Relaxed crystal structures

LaSbCN2 (P21/m), relaxed in PBEsol:
{"group": "P2_1/m", "cell": {"a": 5.241, "b": 3.988, "c": 8.83, "beta": 97.41}, "sites": [["La", "2e", 0.155, 0.25, 0.1961], ["Sb", "2e", 0.3144, 0.75, 0.5255], ["N", "2e", 0.8722, 0.75, 0.1049], ["C", "2e", 0.6408, 0.75, 0.1227], ["N", "2e", 0.4118, 0.75, 0.134]]}
